Relaxed point defects in SrBi2Ta2O9 (Cmc21)

Each is one defect in a periodic cell, named by the atoms that it adds and removes. Nearby atoms may have rearranged, and its site needn't be the most stable one. Unless it was free, the lattice is the bulk crystal's, which may come from another functional.

Cr in place of one Bi atom (Bi15CrO72Sr8Ta16, charge -1, atomic moments summing to 3.5 μB), loosely relaxed in r2SCAN:
112
Lattice="0 0 -11.1155 0 11.1052 -5.5578 12.5679 -2.7763 0" pbc="T T T"
O 10.485 8.366 -15.49
O 1.683 8.325 -15.422
O 6.236 8.526 -15.109
O 8.632 4.542 -14.109
O 3.941 7.37 -14.107
Ta 10.487 4.169 -14.026
O 0.028 6.662 -14.03
Ta 2.101 6.923 -14.007
Sr 0.016 9.73 -14.025
Bi 7.502 6.766 -13.506
Bi 4.949 9.544 -13.502
Bi 4.978 3.849 -13.382
O 10.479 2.714 -12.716
O 2.243 5.455 -12.688
O 10.411 8.269 -12.721
O 1.693 2.723 -12.644
O 10.889 5.508 -12.637
O 1.689 8.273 -12.631
O 6.277 5.409 -12.311
O 6.253 8.222 -12.347
O 6.182 2.541 -12.145
O 8.642 0.999 -11.365
Ta 10.491 1.358 -11.256
O 0.039 4.403 -11.32
O 8.623 6.525 -11.306
Ta 10.481 6.923 -11.259
O 3.954 9.304 -11.332
Ta 2.091 9.698 -11.262
O 0.014 9.978 -11.335
Sr 12.559 -1.435 -11.234
O 3.939 3.466 -11.157
Ta 2.101 4.09 -11.227
Sr 0.004 6.912 -11.233
Bi 7.437 -1.072 -10.753
Bi 7.593 4.408 -10.703
Bi 5.017 7.148 -10.726
Cr 5.163 1.958 -10.468
O 1.987 -0.01 -9.935
O 10.899 0.023 -9.864
O 1.594 2.786 -9.852
O 10.47 2.809 -9.942
O 2.156 5.555 -9.929
O 10.904 5.581 -9.87
O 1.701 8.351 -9.866
O 10.475 8.368 -9.939
O 6.196 0.382 -9.708
O 6.297 8.461 -9.557
O 6.3 3.011 -9.453
O 6.297 5.706 -9.528
O 3.952 1.723 -8.914
O 8.61 -0.948 -8.567
O 8.644 4.572 -8.577
O 3.954 7.291 -8.558
Ta 10.444 -1.375 -8.477
O 0.013 1.142 -8.451
Ta 2.126 1.383 -8.524
Ta 10.491 4.167 -8.474
O 0.012 6.664 -8.549
Ta 2.096 6.931 -8.478
Sr 0.001 9.712 -8.459
Sr 0.005 4.142 -8.433
Bi 7.464 1.275 -8.017
Bi 4.994 9.54 -7.984
Bi 5.03 4.112 -7.899
Bi 7.555 6.823 -7.949
O 2.209 -0.066 -7.18
O 10.466 2.717 -7.159
O 10.424 8.265 -7.163
O 10.856 -0.046 -7.076
O 1.824 2.711 -7.096
O 2.118 5.494 -7.146
O 10.887 5.492 -7.084
O 1.677 8.264 -7.089
O 6.253 -0.087 -6.836
O 6.246 2.694 -6.751
O 6.297 5.475 -6.772
O 6.262 8.213 -6.784
O 0.023 4.363 -5.775
O 8.629 6.503 -5.766
O 12.546 7.148 -5.786
O 3.93 9.304 -5.789
O 8.609 1.013 -5.748
Sr 0.015 1.392 -5.707
Ta 10.457 1.36 -5.694
O 3.984 3.84 -5.722
Ta 2.11 4.137 -5.683
Sr 0.005 6.897 -5.675
Ta 10.483 6.912 -5.694
Ta 2.081 9.666 -5.696
Bi 7.538 -1.149 -5.21
Bi 4.994 1.612 -5.151
Bi 5 7.168 -5.17
Bi 7.536 4.378 -5.124
O 2.113 0.035 -4.384
O 10.504 2.821 -4.38
O 2.099 5.578 -4.355
O 10.895 0.029 -4.308
O 1.7 2.79 -4.31
O 10.902 5.572 -4.296
O 6.259 0.136 -4.041
O 6.274 5.713 -3.989
O 6.26 2.9 -3.904
O 8.628 -0.971 -3.044
O 0.004 1.128 -2.965
O 3.938 1.757 -3.001
Ta 10.466 -1.379 -2.921
Ta 2.078 1.372 -2.908
Sr 0.009 4.149 -2.903
Bi 7.481 1.227 -2.361
O 2.098 -0.079 -1.603
O 10.898 -0.055 -1.525
O 6.269 -0.181 -1.323

Cr in place of one Bi atom (Bi15CrO72Sr8Ta16, atomic moments summing to 2.7 μB), loosely relaxed in r2SCAN:
112
Lattice="0 0 -11.1155 0 11.1052 -5.5578 12.5679 -2.7763 0" pbc="T T T"
O 10.49 8.376 -15.503
O 1.684 8.327 -15.421
O 6.239 8.521 -15.105
O 8.633 4.538 -14.112
O 3.938 7.365 -14.103
Ta 10.482 4.169 -14.014
O 0.028 6.661 -14.028
Ta 2.104 6.924 -13.994
Sr 0.014 9.734 -14.013
Bi 7.493 6.774 -13.513
Bi 4.953 9.551 -13.507
Bi 4.992 3.855 -13.384
O 10.473 2.69 -12.739
O 2.245 5.428 -12.716
O 10.412 8.248 -12.742
O 1.704 2.714 -12.639
O 10.881 5.499 -12.634
O 1.697 8.262 -12.625
O 6.272 5.418 -12.31
O 6.252 8.228 -12.345
O 6.18 2.543 -12.142
O 8.641 1.002 -11.358
O 0.038 4.4 -11.325
O 8.624 6.533 -11.298
O 3.952 9.31 -11.331
O 0.016 9.975 -11.341
Sr 12.556 -1.435 -11.223
Ta 10.485 1.362 -11.245
O 3.937 3.472 -11.151
Ta 2.103 4.093 -11.214
Sr 0.004 6.912 -11.221
Ta 10.476 6.925 -11.247
Ta 2.094 9.701 -11.249
Bi 7.426 -1.073 -10.753
Bi 7.592 4.408 -10.709
Bi 5.024 7.144 -10.731
Cr 5.167 1.961 -10.466
O 1.988 0.004 -9.953
O 10.472 2.822 -9.961
O 2.154 5.572 -9.953
O 10.48 8.381 -9.955
O 10.893 0.022 -9.864
O 1.597 2.79 -9.852
O 10.902 5.583 -9.869
O 1.706 8.353 -9.865
O 6.19 0.385 -9.707
O 6.297 8.46 -9.555
O 6.296 5.705 -9.527
O 6.301 3.013 -9.45
O 3.948 1.719 -8.921
O 8.611 -0.958 -8.561
O 8.645 4.565 -8.58
O 3.952 7.282 -8.558
Ta 10.438 -1.373 -8.463
Ta 2.128 1.384 -8.512
Ta 10.487 4.167 -8.462
O 0.012 6.664 -8.547
Ta 2.1 6.932 -8.465
O 0.019 1.146 -8.449
Sr 0.004 4.143 -8.421
Sr 0 9.714 -8.447
Bi 7.453 1.282 -8.018
Bi 7.551 6.831 -7.951
Bi 4.998 9.549 -7.989
Bi 5.033 4.122 -7.899
O 2.213 -0.09 -7.205
O 10.462 2.695 -7.181
O 2.124 5.466 -7.176
O 10.421 8.247 -7.182
O 10.85 -0.055 -7.071
O 1.839 2.699 -7.09
O 10.878 5.484 -7.08
O 1.687 8.252 -7.084
O 6.248 -0.082 -6.834
O 6.245 2.7 -6.751
O 6.295 5.483 -6.77
O 6.263 8.22 -6.784
O 0.027 4.361 -5.781
O 8.631 6.512 -5.76
O 12.547 7.147 -5.794
O 3.928 9.309 -5.781
O 8.61 1.018 -5.741
Sr 0.015 1.392 -5.694
Ta 10.451 1.363 -5.682
O 3.982 3.849 -5.716
Ta 2.114 4.141 -5.669
Sr 0.003 6.897 -5.663
Ta 10.479 6.914 -5.68
Ta 2.086 9.669 -5.682
Bi 7.53 -1.15 -5.218
Bi 5.001 1.61 -5.155
Bi 5.008 7.169 -5.174
Bi 7.534 4.375 -5.126
O 2.114 0.052 -4.405
O 10.506 2.834 -4.398
O 2.099 5.598 -4.377
O 10.893 0.03 -4.307
O 1.708 2.794 -4.308
O 10.901 5.573 -4.297
O 6.256 0.134 -4.038
O 6.271 5.711 -3.989
O 6.261 2.9 -3.905
O 8.63 -0.977 -3.042
O 0.007 1.13 -2.962
O 3.937 1.754 -3.001
Ta 10.462 -1.378 -2.91
Ta 2.083 1.37 -2.894
Sr 0.008 4.149 -2.89
Bi 7.475 1.237 -2.363
O 2.106 -0.104 -1.63
O 10.889 -0.064 -1.521
O 6.268 -0.176 -1.322

Cr in place of one Bi atom (Bi15CrO72Sr8Ta16, charge +2, atomic moments summing to 0.9 μB), loosely relaxed in r2SCAN:
112
Lattice="0 0 -11.1155 0 11.1052 -5.5578 12.5679 -2.7763 0" pbc="T T T"
O 10.501 8.399 -15.498
O 1.687 8.34 -15.432
O 6.216 8.547 -15.113
O 8.631 4.568 -14.111
O 0.01 6.682 -14.05
O 3.934 7.369 -14.083
Ta 10.483 4.171 -14.009
Ta 2.084 6.944 -14.001
Sr 12.566 6.944 -14.029
Bi 7.497 6.728 -13.516
Bi 4.917 9.48 -13.464
Bi 4.925 3.855 -13.323
O 10.441 2.686 -12.757
O 10.416 8.25 -12.752
O 2.184 5.442 -12.746
O 1.718 2.724 -12.639
O 10.88 5.499 -12.637
O 1.684 8.283 -12.635
O 6.304 5.332 -12.316
O 6.247 8.186 -12.322
O 5.891 2.312 -11.929
O 8.645 0.925 -11.417
O 0.012 9.997 -11.354
O 12.55 1.629 -11.327
O 8.635 6.481 -11.276
Ta 10.509 6.937 -11.25
O 3.948 9.283 -11.324
Sr 12.548 -1.417 -11.242
Ta 10.477 1.37 -11.243
Ta 2.101 4.129 -11.215
Sr 0.004 6.917 -11.224
Ta 2.099 9.711 -11.247
O 3.94 3.724 -11.141
Bi 7.436 -1.183 -10.835
Bi 7.687 4.507 -10.67
Bi 5.004 7.089 -10.696
Cr 5.336 1.9 -10.332
O 1.988 0.006 -9.973
O 10.411 2.84 -9.973
O 2.071 5.622 -9.968
O 10.454 8.393 -9.964
O 10.879 0.02 -9.851
O 1.612 2.812 -9.864
O 10.915 5.595 -9.877
O 1.702 8.381 -9.861
O 6.222 0.463 -9.808
O 6.282 8.437 -9.551
O 6.311 5.689 -9.503
O 6.321 2.975 -9.414
O 3.98 1.705 -9.232
O 8.65 4.625 -8.587
O 3.952 7.265 -8.556
Ta 10.386 -1.356 -8.465
O 8.576 -0.958 -8.518
Ta 2.044 1.369 -8.535
O 12.553 3.906 -8.538
Ta 10.504 4.178 -8.458
Ta 2.087 6.942 -8.467
O 0.091 1.151 -8.44
Sr 0.007 4.162 -8.442
Sr 12.566 6.944 -8.44
Bi 4.971 9.515 -7.988
Bi 7.58 6.826 -7.91
Bi 7.586 1.262 -7.837
Bi 5.025 4.16 -7.796
O 2.274 -0.076 -7.231
O 10.447 2.693 -7.202
O 2.119 5.466 -7.195
O 10.4 8.261 -7.188
O 10.875 -0.063 -7.089
O 1.938 2.703 -7.117
O 10.858 5.498 -7.075
O 1.671 8.254 -7.089
O 6.264 -0.117 -6.847
O 6.265 2.7 -6.713
O 6.288 5.505 -6.736
O 6.273 8.224 -6.75
O 8.629 1.01 -5.809
O 0.027 4.359 -5.815
O 12.537 7.158 -5.797
O 3.924 9.316 -5.811
Sr 0.031 1.41 -5.69
Ta 10.498 1.371 -5.687
O 4.007 3.916 -5.708
Sr 12.566 4.138 -5.662
Ta 2.125 4.161 -5.67
O 8.617 6.545 -5.749
Ta 10.476 6.922 -5.672
Ta 2.082 9.673 -5.7
Bi 7.494 -1.256 -5.258
Bi 4.98 7.163 -5.161
Bi 5.01 1.603 -5.091
Bi 7.524 4.367 -5.061
O 2.112 0.079 -4.429
O 10.491 2.838 -4.414
O 2.09 5.619 -4.397
O 10.896 0.045 -4.319
O 1.717 2.814 -4.318
O 10.883 5.582 -4.301
O 6.291 0.106 -4.073
O 6.24 5.719 -3.964
O 6.263 2.893 -3.825
O 12.561 -1.63 -2.979
O 8.642 -0.897 -3.042
O 3.939 1.748 -2.999
Ta 10.496 -1.373 -2.909
Ta 2.086 1.38 -2.894
Sr 0.014 4.164 -2.875
Bi 7.598 1.046 -2.444
O 2.083 -0.105 -1.655
O 10.894 -0.061 -1.532
O 6.341 -0.266 -1.378
